Relaxed surfaces of SrGeCdS4 (I-4)

Miller indices refer to the conventional cell with roughly a = 6.8 Å, c = 7.7 Å. A slab's termination, or an adsorbate's site, needn't be the most stable one. Unless it was free, the lattice is the bulk crystal's, which may come from another functional.

A (100) slab (4 Cd, 4 Ge, 16 S and 4 Sr atoms), relaxed in r2SCAN:
28
Lattice="6.6927 0 0 0 7.7194 0 0 0 28.0858" pbc="T T F"
S 5.696 2.404 7.574
S 1.124 5.447 7.582
Ge 0.183 3.937 8.74
Cd 3.796 2.677 9.065
Sr 0.054 7.679 9.18
S 1.55 2.63 10.014
S 5.377 4.863 10.202
S 2.102 6.35 11.05
S 4.723 1.206 11.148
Cd 6.681 5.638 12.317
Ge 3.371 7.647 12.336
Sr 3.344 3.749 12.455
S 2.046 1.16 13.63
S 4.62 6.353 13.643
S 5.419 2.493 14.443
S 1.301 5.02 14.455
Sr 0.002 7.609 15.631
Ge 6.668 3.787 15.75
Cd 3.358 1.778 15.769
S 5.316 5.066 16.938
S 1.245 2.491 17.036
S 4.662 1.003 17.884
S 1.797 6.49 18.072
Sr 3.293 3.819 18.906
Cd 6.243 6.537 19.021
Ge 3.164 0.077 19.346
S 2.223 1.588 20.504
S 4.343 6.264 20.512

A (100) slab (6 Cd, 6 Ge, 24 S and 6 Sr atoms), relaxed in r2SCAN with the first 14 atoms held:
42
Lattice="6.6927 0 0 0 7.7194 0 0 0 34.7786" pbc="T T F"
S 5.434 2.6 14.393
S 1.323 5.119 14.458
Sr 0 0 15.716
Cd 3.346 1.93 15.716
Ge 0 3.86 15.716
S 1.258 2.6 17.039
S 5.369 5.119 16.974
S 2.088 6.46 17.739
S 4.67 1.259 17.804
Ge 3.346 0 19.062
Sr 3.346 3.86 19.062
Cd 0 5.79 19.062
S 2.023 1.259 20.321
S 4.605 6.46 20.386
S 5.702 2.497 7.576
S 1.135 5.537 7.588
Ge 0.19 4.028 8.743
Cd 3.8 2.765 9.064
Sr 0.057 0.047 9.184
S 1.554 2.719 10.015
S 5.387 4.958 10.206
S 2.107 6.446 11.059
S 4.727 1.294 11.153
Cd 6.684 5.74 12.333
Ge 3.375 0.022 12.35
Sr 3.345 3.852 12.436
S 2.029 1.26 13.618
S 4.628 6.452 13.665
S 5.411 2.592 21.114
S 1.317 5.12 21.161
Sr 0.001 7.712 22.343
Cd 3.355 1.88 22.446
Ge 6.664 3.882 22.428
S 5.312 5.154 23.626
S 1.239 2.586 23.719
S 4.652 1.098 24.572
S 1.792 6.579 24.764
Sr 3.289 3.907 25.594
Cd 6.24 6.625 25.714
Ge 3.157 0.168 26.036
S 2.211 1.677 27.191
S 4.338 6.356 27.202
